Relaxed structures from a DFT study of these cases:
- the reaction C6H6N* + H2O → aniline + OH* at a full inhibitor layer of aniline (bound by aniline → C6H6N* + ½ H2; 5.4 per nm²) on bare Cu(111)
- H2O adsorbed on a full inhibitor layer of aniline (bound by aniline → C6H6N* + ½ H2; 5.4 per nm²) on bare Cu(111)

They can include metastable forms and reference structures, such as a clean host or a free molecule. Learned potentials proposed many of the starting structures, and made any amorphous part.

A slab (C48Cu108H50N8O), relaxed in r2SCAN+rVV10 with the first 54 atoms held:
215
Lattice="13.0813 0 0 -6.5407 11.3288 0 0 0 27.5" pbc="T T F"
Cu 2.907 0 6
Cu 7.267 0 6
Cu 11.628 0 6
Cu 0.727 1.259 6
Cu 5.087 1.259 6
Cu 9.448 1.259 6
Cu -1.454 2.518 6
Cu 2.907 2.518 6
Cu 7.267 2.518 6
Cu 0.727 3.776 6
Cu 5.087 3.776 6
Cu 9.448 3.776 6
Cu -1.454 5.035 6
Cu 2.907 5.035 6
Cu 7.267 5.035 6
Cu -3.634 6.294 6
Cu 0.727 6.294 6
Cu 5.087 6.294 6
Cu -1.454 7.553 6
Cu 2.907 7.553 6
Cu 7.267 7.553 6
Cu -3.634 8.811 6
Cu 0.727 8.811 6
Cu 5.087 8.811 6
Cu -5.814 10.07 6
Cu -1.453 10.07 6
Cu 2.907 10.07 6
Cu 1.454 0 8.055
Cu 5.814 0 8.055
Cu 10.174 0 8.055
Cu -0.727 1.259 8.055
Cu 3.634 1.259 8.055
Cu 7.994 1.259 8.055
Cu 1.454 2.518 8.055
Cu 5.814 2.518 8.055
Cu 10.174 2.518 8.055
Cu -0.727 3.776 8.055
Cu 3.634 3.776 8.055
Cu 7.994 3.776 8.055
Cu -2.907 5.035 8.055
Cu 1.454 5.035 8.055
Cu 5.814 5.035 8.055
Cu -0.727 6.294 8.055
Cu 3.634 6.294 8.055
Cu 7.994 6.294 8.055
Cu -2.907 7.553 8.055
Cu 1.454 7.553 8.055
Cu 5.814 7.553 8.055
Cu -5.087 8.811 8.055
Cu -0.727 8.811 8.055
Cu 3.634 8.811 8.055
Cu -2.907 10.07 8.055
Cu 1.454 10.07 8.055
Cu 5.814 10.07 8.055
Cu 8.681 0.003 10.065
Cu 6.528 1.211 10.089
Cu 2.172 1.282 10.141
Cu 10.898 1.256 10.098
Cu 4.347 2.501 10.086
Cu 8.716 2.521 10.084
Cu 10.894 3.746 10.09
Cu 2.183 3.779 10.11
Cu 6.491 3.75 10.094
Cu 0.016 5.045 10.077
Cu 4.326 5.006 10.134
Cu 8.745 4.996 10.131
Cu -2.226 6.277 10.095
Cu 2.192 6.318 10.122
Cu 6.56 6.273 10.089
Cu 0.025 7.546 10.133
Cu 4.369 7.54 10.078
Cu -2.193 8.79 10.07
Cu 2.171 8.801 10.079
Cu -0.04 10.045 10.13
Cu 4.386 10.039 10.064
Cu -4.352 10.055 10.114
Cu -6.518 11.319 10.097
Cu -2.229 11.306 10.125
Cu -0.023 2.474 10.158
Cu 8.72 7.542 10.155
Cu 6.539 8.745 10.167
Cu -1.432 5.037 12.022
Cu -1.444 7.498 12.04
Cu 2.918 10.159 11.977
Cu 11.632 0.006 12.062
Cu 5.084 1.214 12.063
Cu 9.417 1.224 12.084
Cu 7.256 2.445 12.064
Cu 0.716 3.76 12.07
Cu 7.257 4.925 12.056
Cu 5.122 6.248 12.054
Cu 3.024 7.662 12.129
Cu -1.557 10.028 12.148
Cu 7.262 10.011 12.074
Cu 2.824 0.076 12.202
Cu -1.453 2.531 12.238
Cu 2.96 2.609 12.172
Cu 5.118 3.739 12.24
Cu 9.43 3.661 12.234
Cu 2.846 5.162 12.182
Cu 9.436 6.207 12.245
Cu 0.704 6.302 12.239
Cu -3.619 8.783 12.171
Cu 0.787 8.803 12.18
Cu 5.153 8.816 12.23
Cu 0.678 11.31 12.234
Cu 0.691 1.24 12.281
Cu 7.277 7.43 12.3
N 3.966 3.32 13.823
N 1.887 5.99 13.824
N 3.89 8.597 13.77
N -2.622 9.359 13.83
N 0.535 10.068 13.765
N 1.819 0.752 13.881
N 10.757 3.303 13.855
N 8.374 6.73 13.897
H 7.294 4.211 13.958
H -2.342 4.307 14.047
H -1.508 6.859 13.995
H 3.408 9.475 13.971
H -0.373 9.643 13.96
H 3.512 4.195 14.083
H 2.33 6.878 14.054
H 7.131 9.659 14.087
H 5.18 0.899 14.225
H 2.276 1.611 14.18
H 0.711 3.584 14.24
H -3.059 10.217 14.163
H 5.109 6.235 14.332
H -4.301 7.593 14.252
H 11.599 0.779 14.368
H 8.307 0.983 14.575
C 7.6 4.622 14.928
C 4.327 2.716 15.039
C 8.145 5.908 15.013
C -1.683 7.363 14.952
C 4.293 8.115 15.025
C -2.253 8.641 14.985
C -5.633 10.111 15.035
C 1.071 10.332 15.042
C 1.517 0.04 15.051
C 4.934 1.46 15.13
C 10.89 2.681 15.105
C 0.962 4.144 15.146
C 1.551 5.407 15.051
C 4.894 6.867 15.199
C 11.368 1.373 15.254
C 8.194 0.232 15.355
H 0.442 8.438 15.83
H 6.99 2.839 15.932
C 7.412 3.828 16.048
H 3.62 9.884 16.037
H -0.912 5.703 16.054
C -1.345 6.691 16.117
H 6.781 8.418 16.145
C 0.884 9.397 16.068
C 4.047 3.395 16.235
H 3.575 4.366 16.188
H 10.236 4.422 16.176
C 1.837 6.091 16.245
H 2.296 7.07 16.198
C 4.058 8.901 16.162
C -2.477 9.207 16.248
C 7.232 9.398 16.202
C 1.869 0.568 16.304
C 10.623 3.415 16.271
C 8.484 6.364 16.298
H -2.935 10.185 16.306
C 5.237 0.912 16.37
H 2.352 1.535 16.351
H 0.243 2.603 16.427
C 0.688 3.584 16.382
H -4.169 7.351 16.408
H -0.84 11.267 16.417
C 11.614 0.848 16.514
C 5.211 6.415 16.47
H 5.671 5.446 16.584
H 5.474 11.177 16.599
C 8.515 0.539 16.668
H 8.911 1.518 16.894
C 7.744 4.304 17.313
C 8.279 5.581 17.424
C -1.559 7.277 17.36
C 4.369 8.441 17.429
C -2.132 8.542 17.414
C 1.232 9.697 17.374
C -5.496 9.935 17.437
C 4.951 1.593 17.547
C 4.358 2.847 17.466
C 10.869 2.887 17.528
C 1.556 5.527 17.478
C -4.916 11.197 17.476
C 0.98 4.266 17.558
C 4.943 7.186 17.595
C 11.381 1.601 17.661
C 1.769 10.944 17.686
H 1.093 8.942 18.141
H 7.587 3.68 18.185
H -1.288 6.746 18.265
H 4.169 9.077 18.284
H 7.41 9.369 18.344
H 1.918 0.312 18.421
H 4.122 3.409 18.364
H 10.666 3.496 18.402
H 8.555 5.981 18.394
H 1.797 6.084 18.378
H -2.322 9.02 18.369
H 5.173 1.14 18.506
H 0.757 3.811 18.516
H 11.599 1.184 18.638
H 5.198 6.814 18.58
H 2.044 11.194 18.706
H -0.378 10.365 19.034
O -0.822 10.374 19.891
H -0.237 10.887 20.454

A slab (C48Cu108H50N8O), relaxed in r2SCAN+rVV10 with the first 54 atoms held:
215
Lattice="13.0813 0 0 -6.5407 11.3288 0 0 0 27.5" pbc="T T F"
Cu 2.907 0 6
Cu 7.267 0 6
Cu 11.628 0 6
Cu 0.727 1.259 6
Cu 5.087 1.259 6
Cu 9.448 1.259 6
Cu -1.454 2.518 6
Cu 2.907 2.518 6
Cu 7.267 2.518 6
Cu 0.727 3.776 6
Cu 5.087 3.776 6
Cu 9.448 3.776 6
Cu -1.454 5.035 6
Cu 2.907 5.035 6
Cu 7.267 5.035 6
Cu -3.634 6.294 6
Cu 0.727 6.294 6
Cu 5.087 6.294 6
Cu -1.454 7.553 6
Cu 2.907 7.553 6
Cu 7.267 7.553 6
Cu -3.634 8.811 6
Cu 0.727 8.811 6
Cu 5.087 8.811 6
Cu -5.814 10.07 6
Cu -1.453 10.07 6
Cu 2.907 10.07 6
Cu 1.454 0 8.055
Cu 5.814 0 8.055
Cu 10.174 0 8.055
Cu -0.727 1.259 8.055
Cu 3.634 1.259 8.055
Cu 7.994 1.259 8.055
Cu 1.454 2.518 8.055
Cu 5.814 2.518 8.055
Cu 10.174 2.518 8.055
Cu -0.727 3.776 8.055
Cu 3.634 3.776 8.055
Cu 7.994 3.776 8.055
Cu -2.907 5.035 8.055
Cu 1.454 5.035 8.055
Cu 5.814 5.035 8.055
Cu -0.727 6.294 8.055
Cu 3.634 6.294 8.055
Cu 7.994 6.294 8.055
Cu -2.907 7.553 8.055
Cu 1.454 7.553 8.055
Cu 5.814 7.553 8.055
Cu -5.087 8.811 8.055
Cu -0.727 8.811 8.055
Cu 3.634 8.811 8.055
Cu -2.907 10.07 8.055
Cu 1.454 10.07 8.055
Cu 5.814 10.07 8.055
Cu 0.02 0.007 10.094
Cu 8.674 0.002 10.067
Cu 6.529 1.222 10.098
Cu 10.893 1.261 10.098
Cu 4.36 2.506 10.095
Cu 8.709 2.519 10.089
Cu 10.885 3.743 10.095
Cu 2.193 3.768 10.116
Cu 0.028 5.034 10.076
Cu 4.328 5 10.142
Cu 8.717 4.985 10.14
Cu -2.215 6.258 10.086
Cu 2.197 6.311 10.126
Cu 6.549 6.255 10.063
Cu -4.343 7.526 10.12
Cu 0.03 7.537 10.129
Cu 4.368 7.543 10.08
Cu -2.191 8.782 10.069
Cu 2.168 8.797 10.079
Cu 6.513 8.799 10.088
Cu -0.045 10.045 10.135
Cu -4.346 10.051 10.119
Cu 4.367 10.055 10.063
Cu -2.227 11.304 10.13
Cu 2.178 1.282 10.152
Cu -0.025 2.477 10.164
Cu 6.507 3.785 10.168
Cu -1.397 5.002 12.021
Cu 5.117 6.254 12.049
Cu -1.437 7.472 12.029
Cu 7.217 7.552 12.024
Cu 2.905 10.151 11.984
Cu 11.622 0.011 12.063
Cu 5.087 1.202 12.07
Cu 9.409 1.213 12.088
Cu 7.262 2.461 12.089
Cu 0.738 3.736 12.077
Cu 3.008 7.649 12.131
Cu -1.597 9.997 12.144
Cu 7.243 10.023 12.057
Cu 2.825 0.053 12.208
Cu 2.987 2.596 12.2
Cu 9.446 3.631 12.229
Cu 7.276 5.022 12.23
Cu 2.863 5.135 12.191
Cu 9.498 6.153 12.204
Cu 0.722 6.284 12.242
Cu -3.661 8.702 12.2
Cu 0.772 8.785 12.177
Cu 5.115 8.839 12.218
Cu 0.671 11.303 12.243
Cu 0.697 1.225 12.289
Cu -1.445 2.521 12.261
Cu 5.141 3.737 12.285
N 0.502 10.029 13.747
N 1.899 5.925 13.829
N 8.196 5.914 13.782
N 3.883 8.552 13.777
N -2.657 9.278 13.824
N 1.815 0.683 13.891
N 10.748 3.228 13.902
N 4.019 3.277 13.882
H -1.556 6.768 13.914
H 8.159 6.924 13.948
H -0.429 9.651 13.935
H 3.391 9.416 14.016
H -2.382 4.227 14.107
H 2.34 6.811 14.072
H 7.151 9.567 14.062
H 5.266 0.869 14.206
H 2.273 1.536 14.209
H 0.733 3.504 14.214
H 3.561 4.145 14.157
H 5.12 6.171 14.227
H -3.096 10.128 14.175
H 11.588 0.697 14.353
H 7.336 3.43 14.397
H 8.362 0.857 14.655
C -1.742 7.242 14.885
C 1.56 5.324 15.048
C 4.3 8.019 15.006
C -2.315 8.516 14.955
C -5.631 10.014 15.017
C 1.058 10.211 15.032
C -5.033 11.278 15.048
C 4.967 1.371 15.131
C 4.352 2.626 15.082
C 10.887 2.582 15.138
C 0.974 4.059 15.127
C 8.109 5.33 15.061
C 4.91 6.767 15.12
C 11.366 1.27 15.255
C 7.626 4.033 15.257
C 8.22 0.076 15.399
H 0.368 8.302 15.725
H -0.952 5.554 15.931
C -1.401 6.533 16.026
C 0.836 9.235 16.012
H 8.825 7.095 16.054
H 6.789 8.305 16.111
H 3.612 9.728 16.105
C 1.837 5.995 16.25
C 8.439 6.093 16.189
H 2.296 6.974 16.216
C 4.064 8.747 16.18
C -2.547 9.039 16.235
C 7.231 9.289 16.176
C 1.845 0.466 16.309
C 5.206 0.74 16.344
C 4.03 3.237 16.307
C 10.629 3.284 16.328
H 3.56 4.21 16.301
H 10.239 4.291 16.27
H -2.999 10.017 16.326
H 2.318 1.437 16.369
H 0.235 2.509 16.387
C 0.682 3.49 16.354
H 5.697 5.281 16.431
C 5.236 6.255 16.366
H -0.872 11.093 16.356
C 11.625 0.715 16.497
C 7.446 3.538 16.539
H 5.48 11.04 16.553
C 8.545 0.306 16.728
H 7.028 2.547 16.657
H 8.987 1.254 16.996
C -1.628 7.073 17.287
C 1.165 9.471 17.334
C 4.388 8.229 17.423
C -2.209 8.332 17.378
C -5.519 9.82 17.42
C 4.861 1.347 17.548
C 4.286 2.614 17.517
C 0.958 4.163 17.54
C 1.538 5.423 17.475
C 8.259 5.59 17.467
C 4.971 6.973 17.528
C -4.95 11.086 17.474
C 10.896 2.727 17.568
C 11.411 1.439 17.666
C 7.747 4.313 17.656
C 1.744 10.681 17.705
H 0.966 8.703 18.074
H -1.36 6.511 18.173
H 8.51 6.216 18.317
H -2.406 8.779 18.347
H 4.184 8.822 18.308
H 7.375 9.247 18.321
H 1.862 0.202 18.425
H 4.018 3.121 18.437
H 1.771 5.972 18.382
H 5.021 0.828 18.486
H 10.709 3.321 18.457
H 0.719 3.702 18.491
H 5.231 6.553 18.492
H 11.639 0.999 18.631
H 7.568 3.925 18.651
H 1.991 10.875 18.742
H 7.048 1.531 18.952
H 8.345 1.89 19.648
O 7.406 1.768 19.815

A slab (C48Cu108H48N8), relaxed in r2SCAN+rVV10 with the first 54 atoms held:
212
Lattice="13.0813 0 0 -6.5407 11.3288 0 0 0 27.5" pbc="T T F"
Cu 2.907 0 6
Cu 7.267 0 6
Cu 11.628 0 6
Cu 0.727 1.259 6
Cu 5.087 1.259 6
Cu 9.448 1.259 6
Cu -1.454 2.518 6
Cu 2.907 2.518 6
Cu 7.267 2.518 6
Cu 0.727 3.776 6
Cu 5.087 3.776 6
Cu 9.448 3.776 6
Cu -1.454 5.035 6
Cu 2.907 5.035 6
Cu 7.267 5.035 6
Cu -3.634 6.294 6
Cu 0.727 6.294 6
Cu 5.087 6.294 6
Cu -1.454 7.553 6
Cu 2.907 7.553 6
Cu 7.267 7.553 6
Cu -3.634 8.811 6
Cu 0.727 8.811 6
Cu 5.087 8.811 6
Cu -5.814 10.07 6
Cu -1.453 10.07 6
Cu 2.907 10.07 6
Cu 1.454 0 8.055
Cu 5.814 0 8.055
Cu 10.174 0 8.055
Cu -0.727 1.259 8.055
Cu 3.634 1.259 8.055
Cu 7.994 1.259 8.055
Cu 1.454 2.518 8.055
Cu 5.814 2.518 8.055
Cu 10.174 2.518 8.055
Cu -0.727 3.776 8.055
Cu 3.634 3.776 8.055
Cu 7.994 3.776 8.055
Cu -2.907 5.035 8.055
Cu 1.454 5.035 8.055
Cu 5.814 5.035 8.055
Cu -0.727 6.294 8.055
Cu 3.634 6.294 8.055
Cu 7.994 6.294 8.055
Cu -2.907 7.553 8.055
Cu 1.454 7.553 8.055
Cu 5.814 7.553 8.055
Cu -5.087 8.811 8.055
Cu -0.727 8.811 8.055
Cu 3.634 8.811 8.055
Cu -2.907 10.07 8.055
Cu 1.454 10.07 8.055
Cu 5.814 10.07 8.055
Cu 8.698 0.034 10.125
Cu 6.53 1.205 10.091
Cu 10.882 1.246 10.122
Cu 2.175 1.275 10.149
Cu 4.346 2.496 10.086
Cu 8.721 2.495 10.064
Cu -2.155 3.739 10.056
Cu 6.491 3.745 10.087
Cu 2.183 3.773 10.112
Cu 0.017 5.046 10.089
Cu 4.324 5.001 10.133
Cu 8.714 5.041 10.056
Cu -2.226 6.275 10.099
Cu 2.191 6.317 10.126
Cu 6.541 6.285 10.081
Cu 0.028 7.545 10.135
Cu 4.36 7.543 10.08
Cu -2.188 8.787 10.069
Cu 2.174 8.807 10.085
Cu -0.027 10.048 10.133
Cu 4.381 10.043 10.071
Cu -4.35 10.055 10.116
Cu -6.519 11.317 10.1
Cu -2.226 11.3 10.129
Cu -0.021 2.459 10.172
Cu 8.715 7.554 10.154
Cu 6.532 8.749 10.167
Cu 7.28 2.45 12.044
Cu 9.433 3.802 11.961
Cu 7.244 4.942 12.026
Cu -1.433 7.486 12.041
Cu 2.934 10.166 11.999
Cu 5.103 1.204 12.063
Cu 0.703 3.742 12.073
Cu -1.457 5.005 12.051
Cu 5.109 6.24 12.052
Cu 3.019 7.651 12.139
Cu -1.541 10.016 12.141
Cu 7.273 9.995 12.078
Cu 5.119 11.299 12.068
Cu 2.837 0.058 12.213
Cu -1.447 2.52 12.247
Cu 2.961 2.589 12.174
Cu 5.119 3.725 12.235
Cu 2.843 5.144 12.182
Cu 9.433 6.232 12.246
Cu 0.702 6.282 12.246
Cu -3.608 8.776 12.174
Cu 0.796 8.794 12.185
Cu 5.147 8.802 12.244
Cu 0.699 1.214 12.308
Cu 9.471 1.271 12.306
Cu 7.268 7.429 12.297
Cu 0.708 11.312 12.262
N 10.339 2.393 13.785
N 3.973 3.272 13.823
N 1.89 5.955 13.829
N 3.9 8.536 13.796
N -2.581 9.292 13.833
N 0.561 10.036 13.771
N 1.833 0.7 13.908
H 9.788 3.247 13.921
H 7.219 4.209 13.887
H -1.598 6.727 13.944
N 8.339 6.715 13.899
H 3.404 9.401 14.016
H -0.373 9.661 13.951
H 0.734 3.531 14.142
H 3.524 4.145 14.098
H 2.329 6.839 14.083
H 7.145 9.608 14.096
H 5.162 0.833 14.176
H 2.279 1.563 14.213
H -3 10.151 14.187
H 5.144 6.171 14.302
H -4.351 7.574 14.281
H 11.534 0.117 14.617
H 8.36 0.878 14.702
C 7.602 4.558 14.854
C -1.707 7.238 14.907
C 4.346 2.65 15.026
C 1.558 5.325 15.033
C 8.159 5.838 14.978
C 4.316 8.029 15.038
C -2.222 8.539 14.968
C -5.577 10.027 15.043
C 4.946 1.39 15.092
C 10.798 2.09 15.077
C 0.978 4.056 15.072
C 1.101 10.221 15.066
C -4.969 11.287 15.07
C 4.93 6.783 15.182
C 8.228 0.098 15.446
C 11.387 0.866 15.396
H 0.449 8.294 15.747
H 7.016 2.729 15.794
C 7.452 3.708 15.941
H 10.197 4.004 15.853
H -0.991 5.526 15.967
C 0.891 9.238 16.04
C 10.621 3.036 16.098
C -1.371 6.535 16.055
H 6.865 8.306 16.128
H 3.627 9.764 16.099
C 4.09 3.311 16.237
H 3.613 4.281 16.214
C 4.082 8.787 16.195
C -2.398 9.093 16.242
C 7.328 9.281 16.196
C 1.956 0.455 16.328
C 5.287 0.829 16.316
H 0.266 2.447 16.265
C 0.702 3.433 16.274
C 1.838 5.955 16.257
C 8.55 6.226 16.271
H 2.297 6.936 16.258
H -2.816 10.086 16.323
H -0.792 11.183 16.345
H 2.426 1.427 16.39
C 5.269 6.309 16.44
H -4.099 7.206 16.415
H 5.742 5.344 16.53
C 11.733 0.583 16.709
C 8.521 0.342 16.781
H 5.622 10.95 16.941
H 8.928 1.302 17.063
C 7.833 4.12 17.212
C -1.527 7.115 17.309
C 10.965 2.745 17.407
C 8.382 5.388 17.363
C 4.416 8.305 17.449
C -2.051 8.398 17.39
C 1.193 9.483 17.369
C -5.357 9.782 17.432
C 5.044 1.504 17.506
C 4.44 2.754 17.455
C 0.983 4.064 17.483
C 1.55 5.332 17.461
C -4.787 11.049 17.487
C 5.007 7.055 17.584
C 11.515 1.508 17.725
C 1.727 10.71 17.751
H 7.705 3.457 18.06
H 1.006 8.708 18.103
H 10.804 3.495 18.173
H -1.256 6.561 18.2
H 8.696 5.74 18.34
H 4.214 8.921 18.318
H 7.578 9.191 18.329
H 2.067 0.145 18.434
H 4.232 3.309 18.364
H 0.762 3.564 18.418
H 1.786 5.847 18.387
H -2.2 8.875 18.354
H 5.325 1.053 18.45
H 5.279 6.666 18.558
H 11.786 1.265 18.746
H 1.95 10.916 18.792

A slab (C42Cu108H43N7O), relaxed in r2SCAN+rVV10 with the first 54 atoms held:
201
Lattice="13.0813 0 0 -6.5407 11.3288 0 0 0 27.5" pbc="T T F"
Cu 2.907 0 6
Cu 7.267 0 6
Cu 11.628 0 6
Cu 0.727 1.259 6
Cu 5.087 1.259 6
Cu 9.448 1.259 6
Cu -1.454 2.518 6
Cu 2.907 2.518 6
Cu 7.267 2.518 6
Cu 0.727 3.776 6
Cu 5.087 3.776 6
Cu 9.448 3.776 6
Cu -1.454 5.035 6
Cu 2.907 5.035 6
Cu 7.267 5.035 6
Cu -3.634 6.294 6
Cu 0.727 6.294 6
Cu 5.087 6.294 6
Cu -1.454 7.553 6
Cu 2.907 7.553 6
Cu 7.267 7.553 6
Cu -3.634 8.811 6
Cu 0.727 8.811 6
Cu 5.087 8.811 6
Cu -5.814 10.07 6
Cu -1.453 10.07 6
Cu 2.907 10.07 6
Cu 1.454 0 8.055
Cu 5.814 0 8.055
Cu 10.174 0 8.055
Cu -0.727 1.259 8.055
Cu 3.634 1.259 8.055
Cu 7.994 1.259 8.055
Cu 1.454 2.518 8.055
Cu 5.814 2.518 8.055
Cu 10.174 2.518 8.055
Cu -0.727 3.776 8.055
Cu 3.634 3.776 8.055
Cu 7.994 3.776 8.055
Cu -2.907 5.035 8.055
Cu 1.454 5.035 8.055
Cu 5.814 5.035 8.055
Cu -0.727 6.294 8.055
Cu 3.634 6.294 8.055
Cu 7.994 6.294 8.055
Cu -2.907 7.553 8.055
Cu 1.454 7.553 8.055
Cu 5.814 7.553 8.055
Cu -5.087 8.811 8.055
Cu -0.727 8.811 8.055
Cu 3.634 8.811 8.055
Cu -2.907 10.07 8.055
Cu 1.454 10.07 8.055
Cu 5.814 10.07 8.055
Cu 8.708 5.027 10.044
Cu 0.018 0.002 10.102
Cu 8.697 0.027 10.131
Cu 6.536 1.205 10.102
Cu 10.878 1.242 10.111
Cu 4.357 2.498 10.094
Cu 8.721 2.496 10.094
Cu 6.501 3.745 10.108
Cu 10.902 3.739 10.11
Cu 2.189 3.767 10.107
Cu 0.001 5.036 10.121
Cu 4.328 4.996 10.137
Cu -2.191 6.257 10.07
Cu 2.196 6.307 10.125
Cu 6.534 6.281 10.052
Cu 0.04 7.538 10.127
Cu 4.359 7.545 10.083
Cu -4.344 7.564 10.119
Cu -2.191 8.788 10.07
Cu 2.175 8.799 10.091
Cu 6.505 8.8 10.104
Cu -0.028 10.047 10.14
Cu 4.362 10.049 10.075
Cu -4.349 10.063 10.121
Cu -2.223 11.299 10.128
Cu 2.179 1.279 10.157
Cu -0.022 2.463 10.156
Cu 9.295 3.774 12.028
Cu 5.123 6.255 12.047
Cu -1.421 7.498 12.005
Cu 2.93 10.144 12.021
Cu 5.102 1.189 12.067
Cu 7.246 2.456 12.087
Cu 0.726 3.711 12.068
Cu -1.403 4.988 12.13
Cu 7.21 5.017 12.064
Cu 9.377 6.316 12.094
Cu 7.256 7.521 12.077
Cu -1.562 9.998 12.135
Cu 7.254 10.001 12.073
Cu 5.111 11.277 12.071
Cu 2.842 0.041 12.22
Cu 11.667 2.441 12.219
Cu 2.985 2.576 12.187
Cu 2.864 5.115 12.179
Cu 0.735 6.277 12.247
Cu 3.019 7.63 12.154
Cu 0.798 8.778 12.187
Cu 0.718 1.188 12.307
Cu 9.463 1.261 12.312
Cu 5.139 3.73 12.27
Cu -3.65 8.759 12.251
Cu 5.125 8.805 12.252
Cu 0.718 11.308 12.278
O 10.128 5.048 13.424
N 10.452 2.222 13.8
N 3.995 3.26 13.847
N 1.905 5.871 13.838
N 0.582 9.998 13.76
N 1.842 0.672 13.916
H 10.076 3.164 13.887
H -1.354 6.871 13.881
N 3.97 8.406 13.853
N -2.53 9.336 13.851
H -0.388 9.716 13.927
H 0.65 3.477 14.113
H 3.543 4.128 14.13
H 5.424 6.113 14.077
H 2.372 6.735 14.111
H 7.329 9.496 14.108
H 5.179 0.82 14.151
H 2.267 1.547 14.22
H 3.448 9.23 14.152
H -2.944 10.19 14.22
H -2.939 5.441 14.31
H 5.074 11.269 14.671
H 8.347 0.758 14.886
C -1.694 7.244 14.854
C 4.387 2.628 15.04
C 0.906 3.985 15.049
C 1.541 5.229 15.027
C 5.207 6.626 15.019
C 4.478 7.821 15.022
C -2.248 8.522 14.962
C 4.976 1.361 15.08
C 10.766 1.869 15.114
C -5.476 9.962 15.06
C 1.131 10.064 15.067
C -4.945 11.257 15.081
C 11.381 0.663 15.453
H 0.505 8.074 15.563
C 1.688 11.242 15.558
H -1.066 5.442 15.83
H 9.949 3.702 15.903
C 0.926 8.994 15.946
C -1.497 6.428 15.961
C 10.452 2.771 16.149
H 6.24 5.138 16.15
H 0.1 2.399 16.221
C 0.579 3.367 16.243
C 5.676 6.062 16.196
H 7.088 8.207 16.152
C 7.455 9.222 16.219
C 1.935 0.46 16.337
C 5.302 0.762 16.289
C 4.15 3.272 16.264
H 3.686 4.248 16.263
C 1.841 5.827 16.263
H 2.36 6.776 16.277
C 4.244 8.433 16.264
C -2.518 8.982 16.257
H 3.7 9.37 16.295
H -0.805 11.102 16.296
H 2.365 1.452 16.392
H -2.909 9.981 16.383
C 11.692 0.387 16.774
C 8.487 0.044 16.916
H 5.62 10.773 17.014
C -1.812 6.891 17.234
H 8.859 0.986 17.289
C 1.194 9.127 17.299
C 5.405 6.661 17.423
C 4.687 7.853 17.442
C -2.302 8.184 17.368
C 5.07 1.416 17.493
C 10.787 2.498 17.464
C 4.495 2.681 17.469
C 0.866 3.977 17.461
C 1.499 5.213 17.457
C -5.306 9.771 17.458
C -4.802 11.065 17.505
C 11.417 1.3 17.787
C 1.692 10.328 17.794
H 1 8.29 17.96
H -1.648 6.258 18.098
H 10.55 3.223 18.235
H 5.758 6.21 18.342
H -2.532 8.584 18.349
H 5.335 0.938 18.429
H 4.296 3.216 18.391
H 0.603 3.482 18.388
H 1.749 5.706 18.391
H 4.476 8.352 18.382
H 7.644 9.187 18.361
H 2.009 0.19 18.452
H 11.68 1.071 18.813
H 1.883 10.452 18.854
